Relaxed surfaces of TiNb4Te8 (P63/mmc)

Miller indices refer to the conventional cell with roughly a = 7.4 Å, c = 13.9 Å. A slab's termination, or an adsorbate's site, needn't be the most stable one. Unless it was free, the lattice is the bulk crystal's, which may come from another functional.

A (0001) slab (16 Nb, 32 Te and 4 Ti atoms, net moment 1.8 μB), relaxed in r2SCAN:
52
Lattice="7.4886 0 0 0.0024 12.9692 0 0 0 28.7793" pbc="T T F"
Ti 7.487 0.019 7.604
Te 3.741 2.173 8.957
Te 7.486 8.623 9.004
Te 1.874 5.418 9.139
Te 5.622 5.411 9.127
Te 3.744 8.628 9.121
Te 7.488 2.237 9.162
Te 1.914 11.849 9.154
Te 5.588 11.852 9.168
Nb 0.013 0.01 10.917
Nb 3.74 0.174 10.904
Nb 2.044 3.184 10.901
Nb 5.443 3.187 10.897
Nb 3.761 6.492 10.913
Nb 7.48 6.622 10.921
Nb 1.771 9.626 10.915
Nb 5.718 9.618 10.921
Te 7.485 2.214 12.638
Te 5.599 11.878 12.646
Te 1.871 5.4 12.664
Te 5.633 5.384 12.674
Te 3.741 8.66 12.688
Te 1.908 11.867 12.653
Te 3.744 2.162 12.826
Te 0.002 8.64 12.814
Ti 0 0.015 14.356
Ti 3.746 6.47 14.423
Te 0.002 4.323 15.954
Te 3.746 10.814 15.965
Te 1.874 1.084 16.115
Te 5.601 1.1 16.106
Te 3.749 4.27 16.141
Te 1.84 7.587 16.126
Te 5.637 7.576 16.133
Te 0.007 10.793 16.091
Nb 1.702 3.301 17.878
Nb 5.791 3.297 17.883
Nb 0.006 6.311 17.876
Nb 3.732 6.475 17.862
Nb 1.976 9.828 17.864
Nb 5.518 9.836 17.859
Nb 3.756 12.831 17.858
Nb 7.475 12.962 17.866
Te 1.871 1.067 19.64
Te 3.746 4.248 19.617
Te 1.834 7.605 19.625
Te 5.648 7.601 19.611
Te 5.612 1.074 19.653
Te 0.004 10.826 19.658
Te 0.005 4.312 19.823
Te 3.751 10.831 19.775
Ti 3.747 6.466 21.176

A (0001) slab (8 Nb, 16 Te and 2 Ti atoms, net moment 1 μB), relaxed in r2SCAN with the first 13 atoms held:
26
Lattice="7.4874 0 0 3.7437 6.4856 0 0 0 27.1643" pbc="T T F"
Nb 7.487 0.02 10.89
Nb 5.73 3.305 10.89
Nb 9.245 3.305 10.89
Nb 7.487 6.351 10.89
Te 3.744 4.317 12.647
Te 1.899 1.093 12.657
Te 5.589 1.093 12.657
Te 7.487 4.32 12.775
Ti 0 0 14.39
Te 3.744 2.166 16.005
Te 7.487 2.169 16.133
Te 5.642 5.392 16.122
Te 9.332 5.392 16.122
Ti 7.487 0.003 7.575
Te 7.487 4.321 8.983
Te 1.916 1.105 9.132
Te 5.572 1.105 9.132
Te 3.744 4.29 9.144
Nb 3.744 0.138 17.89
Nb 1.995 3.18 17.887
Nb 5.492 3.18 17.887
Nb 3.744 6.466 17.891
Te 7.487 2.167 19.652
Te 5.629 5.399 19.664
Te 9.345 5.399 19.664
Te 3.744 2.166 19.795

A (10-11) slab (16 Nb, 32 Te and 4 Ti atoms, net moment 0.1 μB), relaxed in r2SCAN with the first 18 atoms held:
52
Lattice="7.4874 0 0 3.7437 15.4287 0 0 0 26.6149" pbc="T T F"
Te 5.642 12.008 11.483
Te 9.332 12.008 11.483
Ti 3.744 9.976 11.747
Te 5.642 7.944 12.01
Te 9.332 7.944 12.01
Te 5.642 15.214 12.969
Te 9.332 15.214 12.969
Nb 3.744 13.16 13.2
Nb 1.986 5.411 13.275
Nb 5.501 5.411 13.275
Nb 7.487 13.095 13.34
Te 3.744 3.274 13.403
Te 7.487 3.392 13.454
Te 7.487 10.531 14.391
Te 3.744 10.646 14.448
Ti 7.487 0.899 14.689
Te 7.487 6.58 14.931
Te 3.744 6.695 14.988
Te 7.487 6.354 7.765
Te 3.744 6.588 7.804
Te 7.487 10.221 8.395
Te 3.744 13.342 8.527
Te 7.487 13.358 8.537
Ti 3.744 3.901 8.866
Te 3.744 10.133 9.012
Nb 5.828 8.125 9.113
Nb 9.146 8.125 9.113
Te 7.487 0.879 9.377
Te 3.744 1.021 9.53
Nb 5.588 14.469 10.294
Nb 9.387 14.469 10.294
Te 1.821 4.314 10.646
Te 5.666 4.314 10.646
Nb 3.744 6.395 10.594
Nb 7.487 6.453 10.558
Nb 5.705 12.101 15.867
Nb 9.27 12.101 15.867
Te 7.487 14.195 15.915
Nb 3.744 4.106 15.985
Te 3.744 14.058 15.98
Nb 7.487 3.953 16.142
Te 1.922 1.905 16.318
Te 5.566 1.905 16.318
Nb 3.744 10.546 17.43
Nb 7.487 10.462 17.388
Ti 7.487 6.831 17.574
Te 5.54 8.491 17.85
Te 9.434 8.491 17.85
Te 1.834 4.83 18.027
Te 5.654 4.83 18.027
Te 5.639 12.122 18.695
Te 9.335 12.122 18.695
